Relaxed surfaces of Pd2AlIn (P21)

Miller indices refer to the conventional cell with roughly a = 10.1 Å, b = 5.0 Å, c = 5.0 Å, beta = 89.0°. A slab's termination, or an adsorbate's site, needn't be the most stable one. Unless it was free, the lattice is the bulk crystal's, which may come from another functional.

A (100) slab (4 Al, 4 In and 8 Pd atoms), relaxed in RPBE:
16
Lattice="5.1475 0 0 0 5.1331 0 0 0 22.9905" pbc="T T F"
In 1.797 2.098 7.12
Pd 0.833 4.692 7.475
In 3.427 4.71 8.073
Pd 4.454 2.127 8.401
Al 0.776 0.589 9.869
Pd 1.774 3.159 9.898
Al 4.295 3.141 10.727
Pd 3.254 0.616 10.788
Pd 0.68 4.681 12.203
Al 1.721 2.156 12.264
Pd 4.348 2.138 13.093
Al 3.349 4.707 13.122
Pd 1.88 3.169 14.589
In 0.853 0.587 14.917
Pd 3.407 0.604 15.516
In 4.371 3.198 15.871

A (100) slab with H added as an adsorbate (4 Al, 1 H, 4 In and 8 Pd atoms), relaxed in RPBE with the first 10 atoms held:
17
Lattice="0 5.1331 0 -5.1475 0 0 0 0 22.9905" pbc="T T F"
In -3.351 2.098 5.87
Pd -4.314 4.692 6.225
In -1.721 4.71 6.823
Pd -0.693 2.127 7.151
Al -4.372 0.589 8.619
Pd -3.373 3.159 8.648
Pd -1.894 0.616 9.538
Al -0.853 3.141 9.477
Al -3.426 2.156 11.014
Pd -4.467 4.681 10.953
Pd -0.8 2.144 11.837
Al -1.819 4.697 11.87
Pd -3.303 3.179 13.365
In -4.445 0.539 13.635
Pd -1.884 0.691 14.294
H -3.059 1.966 14.704
In -0.809 3.266 14.675

A (100) slab with H added as an adsorbate (4 Al, 1 H, 4 In and 8 Pd atoms), relaxed in RPBE with the first 10 atoms held:
17
Lattice="0 5.1331 0 -5.1475 0 0 0 0 22.9905" pbc="T T F"
In -3.351 2.098 5.87
Pd -4.314 4.692 6.225
In -1.721 4.71 6.823
Pd -0.693 2.127 7.151
Al -4.372 0.589 8.619
Pd -3.373 3.159 8.648
Pd -1.894 0.616 9.538
Al -0.853 3.141 9.477
Al -3.426 2.156 11.014
Pd -4.467 4.681 10.953
Pd -0.798 2.135 11.863
Al -1.776 4.712 11.899
Pd -3.284 3.19 13.334
In -4.282 0.598 13.647
Pd -1.726 0.635 14.435
In -0.808 3.221 14.689
H -1.209 1.521 15.812

A (100) slab with CO added as an adsorbate (4 Al, 1 C, 4 In, 1 O and 8 Pd atoms), relaxed in RPBE with the first 10 atoms held:
18
Lattice="0 5.1331 0 -5.1475 0 0 0 0 22.9905" pbc="T T F"
In -3.351 2.098 5.87
Pd -4.314 4.692 6.225
In -1.721 4.71 6.823
Pd -0.693 2.127 7.151
Al -4.372 0.589 8.619
Pd -3.373 3.159 8.648
Pd -1.894 0.616 9.538
Al -0.853 3.141 9.477
Al -3.426 2.156 11.014
Pd -4.467 4.681 10.953
Pd -0.809 2.105 11.876
Al -1.775 4.777 11.909
Pd -3.21 3.226 13.31
In -4.238 0.64 13.642
In -0.679 3.288 14.489
Pd -1.707 0.725 14.608
C -2.04 0.835 16.542
O -2.256 0.83 17.677

A (100) slab (4 Al, 4 In and 8 Pd atoms), relaxed in RPBE with the first 10 atoms held:
16
Lattice="0 5.1331 0 -5.1475 0 0 0 0 22.9905" pbc="T T F"
In -3.351 2.098 5.87
Pd -4.314 4.692 6.225
In -1.721 4.71 6.823
Pd -0.693 2.127 7.151
Al -4.372 0.589 8.619
Pd -3.373 3.159 8.648
Pd -1.894 0.616 9.538
Al -0.853 3.141 9.477
Al -3.426 2.156 11.014
Pd -4.467 4.681 10.953
Pd -0.801 2.135 11.843
Al -1.792 4.706 11.874
Pd -3.267 3.17 13.338
In -4.292 0.595 13.675
Pd -1.737 0.614 14.267
In -0.783 3.208 14.637
